Relaxed structures: amorphous Mg48Si44Ti8 oxynitride with 17% N

A learned potential made each cell by melting and quenching, and set its density. DFT then relaxed only the atoms.

A cell of the glass (Mg16N8O40Si15Ti3), relaxed in r2SCAN:
82
Lattice="10.0165 0 0 0 10.0165 0 0 0 10.0165" pbc="T T T"
Mg 3.626 0.804 0.246
O 5.33 1.955 0.174
Si 6.855 1.486 0.34
Si 8.597 5.873 0.25
O 7.074 9.892 0.527
O 9.863 9.244 0.584
O 2.442 9.305 0.736
O 1.931 6.467 0.988
N 7.429 6.944 0.97
Mg 9.786 2.828 1.313
O 4.882 7.418 1.324
O 7.716 2.341 1.444
O 9.605 5.144 1.396
Si 1.092 9.795 1.498
O 1.01 1.337 1.717
Mg 3.94 3.993 1.695
O 1.803 3.933 1.819
Mg 8.246 8.805 1.791
O 5.838 4.979 1.883
Si 1.136 5.401 1.927
Mg 3.036 7.803 2.022
Si 6.113 6.602 2.056
O 3.696 1.725 2.166
Mg 6.777 3.443 2.837
O 1.262 8.876 2.869
Mg 1.922 2.413 3.134
O 8.942 0.05 3.186
O 1.136 5.945 3.45
Si 4.358 1.219 3.554
O 9.035 7.647 3.634
O 4.633 9.583 3.642
O 3.837 4.411 3.662
N 6.342 7.263 3.657
O 0.017 2.58 3.797
O 5.679 2.072 3.898
O 7.779 4.705 4.02
O 3.767 7.09 3.978
Si 0.124 8.814 4.109
Si 9.252 1.212 4.32
Si 5.014 8.148 4.384
Ti 7.909 6.412 4.502
O 3.122 1.582 4.599
Si 3.798 5.548 4.752
O 8.04 1.887 5.13
Si 1.091 6.251 5.072
N 0.206 0.156 5.214
Mg 9.118 3.668 5.259
N 0.978 7.896 5.387
O 2.433 5.54 5.648
O 9.747 5.552 5.633
Mg 6.279 2.222 5.765
O 5.021 5.533 5.887
N 5.124 8.208 6.083
O 7.405 6.574 6.34
Si 1.004 9.279 6.433
Ti 2.963 1.633 6.482
Si 5.8 6.768 6.7
O 1.407 2.543 6.799
N 2.611 9.839 6.794
O 4.679 2.258 6.892
O 8.434 3.693 7.098
Mg 8.923 5.666 7.497
Ti 3.806 8.632 7.63
O 0.213 9.233 7.854
O 5.643 6.819 8.32
O 2.632 7.452 8.336
Si 1.351 2.973 8.431
O 1.441 4.556 8.499
Si 8.458 3.21 8.646
Mg 4.467 2.937 8.729
O 7.527 1.799 8.836
O 2.695 2.097 8.906
Mg 9.315 0.471 9.032
O 4.6 9.498 8.969
N 9.92 2.468 9.202
Mg 2.745 5.707 9.226
O 9.476 6.676 9.152
Mg 0.931 7.989 9.3
N 7.831 4.601 9.424
O 4.21 4.551 9.741
Mg 5.95 5.361 9.743
Mg 5.937 8.342 9.849

A cell of the glass (Mg16N8O38Si14Ti3), relaxed in r2SCAN:
79
Lattice="9.8764 0 0 0 9.8764 0 0 0 9.8764" pbc="T T T"
Mg 0.504 6.73 0.05
Mg 5.192 6.801 0.043
O 9.754 1.184 0.132
Mg 4.74 0.375 0.452
O 8.521 6.568 0.512
O 3.169 2.529 0.681
O 9.5 3.697 0.992
O 6.046 4.013 0.968
Si 7.941 7.979 1.037
Mg 7.722 0.915 1.139
Mg 1.71 1.041 1.06
O 1.533 5.56 1.226
O 6.433 7.475 1.569
O 3.034 9.576 1.62
O 4.201 6.265 1.742
Mg 4.337 3.574 1.924
O 5.809 0.462 2.045
Mg 7.69 4.108 2.248
O 8.557 8.923 2.191
Ti 0.752 3.957 2.269
Si 2.681 6.02 2.266
O 7.506 2.214 2.727
O 1.181 2.054 2.819
O 2.131 7.374 2.968
Si 2.944 8.815 3.036
O 2.805 4.579 3.065
Si 6.092 1.55 3.192
Ti 5.69 6.911 3.205
O 4.846 2.544 3.536
O 9.459 4.507 3.459
O 6.363 5.145 3.745
N 4.436 8.364 3.698
Mg 8.342 9.255 4.049
O 2.054 9.741 4.098
Si 1.215 1.27 4.249
O 6.492 0.497 4.461
N 6.563 7.793 4.747
O 9.664 0.74 4.845
Mg 3.425 4.007 4.845
Si 5.434 9.11 4.85
O 1.993 2.214 5.378
Si 6.475 4.542 5.406
Mg 9.523 4.756 5.414
O 9.1 7.887 5.35
O 6.854 2.959 5.684
N 1.726 4.775 5.942
Si 7.72 7.191 5.87
N 4.901 4.825 6.015
N 7.764 5.517 6.042
O 4.652 9.754 6.103
Mg 0.627 8.944 6.169
Mg 8.442 1.568 6.373
Si 1.397 3.222 6.644
Mg 5.573 1.722 6.73
O 9.645 3.093 6.655
O 2.152 7.905 6.86
O 6.978 0.481 7.296
Ti 1.884 6.108 7.274
O 7.393 7.74 7.393
O 9.686 0.17 7.557
Mg 3.642 9.063 7.616
Si 4.771 4.925 7.702
O 0.299 5.906 8.147
N 1.895 2.952 8.197
Si 6.855 9.055 8.246
Mg 7.946 5.606 8.289
O 3.443 5.764 8.266
N 4.825 3.278 8.367
O 5.949 5.701 8.52
O 3.594 0.845 8.685
O 7.723 3.627 8.752
Si 3.327 2.456 8.905
O 5.353 8.653 8.882
Mg 9.678 2.995 8.979
Si 9.605 9.664 9.128
Si 6.3 3.186 9.436
N 7.949 9.118 9.576
O 6.331 1.611 9.739
O 0.818 8.621 9.661

A cell of the glass (Mg16N8O38Si15Ti2), relaxed in r2SCAN:
79
Lattice="9.9022 0 0 0 9.9022 0 0 0 9.9022" pbc="T T T"
O 8.662 0.794 0.05
Si 1.936 2.893 0.124
O 0.534 6.927 0.135
O 7.92 7.588 0.081
Si 7.138 0.827 0.643
Mg 1.403 8.8 0.571
Mg 5.075 3.263 0.816
O 6.151 4.916 0.917
O 6.826 2.376 0.988
O 4.915 7.267 1.093
O 9.391 5.049 1.307
Ti 8.929 7.168 1.48
O 1.655 2.811 1.717
Mg 7.744 3.929 1.784
O 2.83 9.552 1.762
O 6.772 9.661 1.772
Si 5.77 6.115 1.931
O 9.869 8.809 1.932
O 2.296 6.709 2.276
Ti 3.516 7.97 2.283
Mg 3.03 1.561 2.527
Mg 1.558 4.781 2.462
O 7.165 6.809 2.459
O 4.344 3.092 2.602
N 4.865 5.657 3.333
O 9.438 7.038 3.472
Mg 6.887 8.708 3.474
Si 9.899 8.623 3.604
O 7.584 4.132 3.714
O 4.734 8.283 3.679
Si 4.155 4.124 3.858
O 8.657 9.504 4.189
N 2.451 4.153 4.259
O 3.493 0.915 4.368
N 1.415 8.837 4.496
Mg 8.114 6.048 4.598
Si 4.97 6.893 4.575
Si 2.192 0.294 5.116
O 1.18 1.668 5.132
Si 6.963 3.531 5.109
N 5.16 3.584 5.202
N 6.514 7.219 5.208
O 7.185 1.897 5.262
Mg 9.039 1.114 5.434
Mg 5.183 1.215 5.356
Si 1.781 3.245 5.528
Mg 1.681 6.961 5.519
O 3.752 6.627 5.586
O 9.743 6.206 5.936
O 0.431 3.74 6.268
N 7.646 4.498 6.32
O 5.72 9.545 6.391
Si 6.509 8.137 6.64
O 2.612 0.045 6.681
O 2.921 3.142 6.706
Si 4.525 3.457 6.827
Si 9.256 4.88 6.764
O 7.925 8.591 7.241
O 5.192 2.059 7.342
Mg 6.98 0.831 7.443
O 8.892 1.315 7.394
O 2.128 7.362 7.443
Mg 3.955 6.518 7.531
O 4.836 4.706 7.81
O 5.799 7.258 7.911
Si 2.146 8.921 7.893
Mg 6.776 5.36 8.006
Mg 9.241 7.66 8.333
N 9.074 5.303 8.411
N 0.646 9.313 8.591
Mg 4.244 0.895 8.661
Si 9.73 0.89 8.707
O 3.314 9.106 9.005
O 0.924 2.042 9.113
O 6.15 0.369 9.265
O 1.635 4.501 9.694
Si 0.219 5.342 9.709
Mg 6.075 8.29 9.716
O 3.498 2.436 9.782

A cell of the glass (Mg16N8O40Si15Ti3), relaxed in r2SCAN:
82
Lattice="10.0165 0 0 0 10.0165 0 0 0 10.0165" pbc="T T T"
O 4.147 2.997 0.027
Mg 9.854 3.724 0.222
Mg 1.684 6.79 0.208
O 7.913 4.382 0.394
O 9.991 5.928 0.411
O 2.666 0.586 0.48
O 0.409 9.213 0.487
Ti 8.896 0.261 0.647
Si 8.39 5.957 0.624
Mg 4.284 9.235 0.724
O 5.406 1.03 0.772
O 5.795 7.992 0.933
Mg 6.768 2.965 0.975
O 2.522 4.881 0.956
O 2.633 8.161 1.323
Si 1.766 9.527 1.33
O 7.889 1.57 1.669
Ti 4.289 2.001 1.811
O 7.971 6.649 2.045
N 0.17 3.806 2.279
Si 1.804 4.117 2.356
O 5.526 3.277 2.524
O 8.703 9.492 2.549
Mg 6.149 7.097 2.628
N 2.643 2.69 2.701
O 1.374 0.171 2.776
Si 8.028 0.848 3.14
N 3.974 0.566 3.168
O 7.703 4.201 3.449
Mg 9.005 7.707 3.394
Si 2.423 1.214 3.517
O 2.123 5.314 3.48
Si 9.21 3.51 3.617
O 6.57 0.433 3.785
Si 6.148 4.04 3.855
O 4.972 8.097 3.924
O 5.536 5.577 3.983
N 8.871 1.901 4.115
Si 5.086 9.727 4.117
Mg 3.715 6.433 4.553
O 0.419 7.089 4.554
Si 1.073 5.617 4.776
O 7.686 7.962 4.877
N 9.909 4.373 5.015
O 1.969 1.301 5.101
O 5.9 3.247 5.242
O 5.043 0.06 5.694
Mg 6.317 6.632 5.677
Mg 6.464 1.41 5.833
Mg 9.767 1.474 5.818
N 2.208 5.86 5.972
Si 7.909 8.649 6.331
O 2.615 8.956 6.252
O 8.112 0.232 6.405
Si 2.262 0.488 6.546
Si 9.04 4.375 6.517
O 4.512 6.631 6.636
Mg 1.131 7.667 6.601
N 7.548 5.323 6.702
O 8.879 2.844 6.977
Mg 4.496 8.685 6.981
Mg 6.125 3.888 7.125
O 9.123 7.774 7.099
O 0.769 0.553 7.22
O 6.608 8.141 7.174
Si 3.118 6.038 7.354
O 3.166 1.232 7.647
O 9.775 5.335 7.684
O 6.293 2.093 7.836
Si 8.449 6.352 7.799
Mg 8.138 1.402 8.142
O 3.619 4.792 8.334
O 2.304 7.044 8.344
Mg 4.761 1.295 8.816
O 4.895 9.199 8.815
Mg 1.474 1.356 8.96
O 1.554 3.284 9.247
N 7.721 6.782 9.261
Ti 6.506 8.324 9.322
O 7.716 9.752 9.392
Si 2.944 3.975 9.611
O 9.5 1.67 9.664

A cell of the glass (Mg16N8O38Si14Ti3), relaxed in r2SCAN:
79
Lattice="9.8764 0 0 0 9.8764 0 0 0 9.8764" pbc="T T T"
Mg 8.562 7.883 0.048
O 2.093 1.259 0.062
Mg 1.666 7.653 0.055
Si 5.179 6.111 0.293
O 9.04 4.261 0.474
N 5.623 7.79 0.473
Si 1.007 0.217 0.856
Si 3.164 2.274 0.881
O 1.25 6.022 1.055
O 2.071 8.999 1.469
O 4.296 1.345 1.555
Mg 6.235 1.831 1.709
N 4.589 5.375 1.697
N 0.016 1.008 1.929
O 2.366 3.213 1.903
O 8.522 8.438 1.88
Mg 8.232 4.439 2.231
Mg 2.632 5.197 2.162
Mg 6.639 7.958 2.353
O 6.508 3.494 2.627
Mg 3.498 9.563 2.67
Si 8.804 9.825 2.714
O 7.209 0.513 2.801
Si 5.71 4.926 2.874
N 7.073 5.974 2.867
Mg 0.823 2.571 2.973
O 9.85 4.328 3.236
O 3.91 7.986 3.895
N 2.17 5.725 4.137
O 3.114 0.843 4.165
O 5.103 4.865 4.414
Si 0.498 5.36 4.374
Si 7.625 6.486 4.372
N 9.335 6.737 4.35
N 9.234 9.663 4.388
O 6.884 7.931 4.549
Si 2.751 7.211 4.721
Mg 7.28 0.553 4.804
O 0.919 2.489 4.911
Si 9.735 8.218 5.091
O 1.554 8.3 5.088
Mg 3.359 4.207 5.167
O 4.749 2.635 5.322
Mg 1.432 0.673 5.407
Si 4.127 1.13 5.404
O 7.741 2.536 5.41
O 5.453 0.188 5.483
Mg 5.245 8.126 5.509
Ti 6.332 3.757 5.7
O 7.355 5.464 5.666
O 0.303 4.768 5.885
Ti 9.516 2.853 6.19
O 3.571 6.918 6.171
O 3.109 0.9 6.659
O 9.313 8.038 6.656
O -0.001 1.277 7.003
O 3.158 4.066 7.012
Mg 9.056 5.954 7.017
O 6.137 3.591 7.465
O 5.292 7.876 7.631
O 8.743 3.943 7.691
Si 3.806 7.145 7.788
Mg 9.152 9.587 7.859
Mg 3.056 0.212 8.424
O 2.717 8.179 8.368
Mg 5.365 2.132 8.521
Si 3.08 4.368 8.532
O 7.466 9.016 8.72
O 5.004 0.264 8.841
N 3.92 5.853 8.903
Ti 7.529 3.907 9.041
O 1.515 4.347 9.011
O 9.592 6.422 8.956
Si 5.881 8.766 8.966
O 3.796 3.1 9.438
O 0.308 9.192 9.535
O 6.568 5.377 9.582
O 6.866 2.406 9.766
Si 0.393 5.198 9.823

A cell of the glass (Mg16N8O38Si15Ti2), relaxed in r2SCAN:
79
Lattice="9.9022 0 0 0 9.9022 0 0 0 9.9022" pbc="T T T"
O 4.006 2.702 0.199
O 9.703 7.391 0.226
Mg 7.753 6.515 0.321
N 4.353 6.99 0.274
O 5.493 9.418 0.27
Mg 9.095 1.616 0.624
Mg 6.215 1.262 0.852
Si 3.098 6.035 1.052
Si 5.333 8.168 1.333
O 0.118 5.185 1.49
Si 0.523 6.781 1.632
O 7.8 0.634 1.844
Si 4.008 3.102 1.796
O 6.615 7.267 1.818
N 2.115 7.097 1.957
O 0.252 2.496 2.177
N 3.782 4.809 2.203
O 5.407 2.413 2.401
O 2.982 2.106 2.604
O 4.595 8.89 2.629
O 9.404 7.29 2.808
Ti 9.715 4.079 3.03
N 0.21 0.046 3.246
O 8.044 4.503 3.232
Si 8.358 0.484 3.346
Ti 1.421 1.462 3.516
Mg 2.942 8.236 3.468
Mg 4.389 0.959 3.725
Mg 6.635 3.206 3.83
Si 4.151 5.187 3.915
Si 9.637 8.456 3.939
Mg 7.192 6.47 3.992
O 8.051 1.844 4.185
O 0.821 5.137 4.203
O 5.727 4.975 4.286
O 2.651 0.177 4.439
N 8.118 9.015 4.41
O 3.882 6.749 4.63
O 0.76 2.519 4.848
O 3.427 4.156 4.898
O 0.838 7.738 5
O 5.44 2.095 5.407
Si 0.371 6.132 5.405
O 8.671 6.184 5.548
Mg 9.117 1.487 5.827
O 6.249 7.395 5.785
Mg 1.895 3.751 5.944
Si 4.684 7.206 6.137
Mg 7.526 8.835 6.343
Mg 4.733 4.112 6.414
Mg 2.156 9.417 6.431
O 1.169 5.506 6.678
O 3.981 8.58 6.688
O 7.436 0.855 6.819
Si 6.169 1.828 6.846
O 0.634 0.77 6.94
O 6.58 3.385 7.326
N 4.41 6.011 7.357
Mg 7.989 6.301 7.405
O 3.243 3.251 7.483
O 8.829 8.097 7.708
O 5.096 1.384 8.034
Mg 2.415 6.281 7.986
O 1.549 8.052 8.11
Si 1.031 1.079 8.5
N 2.679 0.768 8.617
Si 3.656 2.129 8.57
O 6.577 7.078 8.662
Mg 4.2 9.265 8.663
Si 0.103 8.344 8.772
Si 7.164 3.871 8.911
N 8.432 4.948 8.874
Si 5.255 6.185 8.876
O 0.479 2.466 9.121
O 5.785 4.704 9.404
O 0.092 9.892 9.388
Mg 0.399 4.388 9.53
O 2.245 5.34 9.72
O 7.377 2.506 9.768
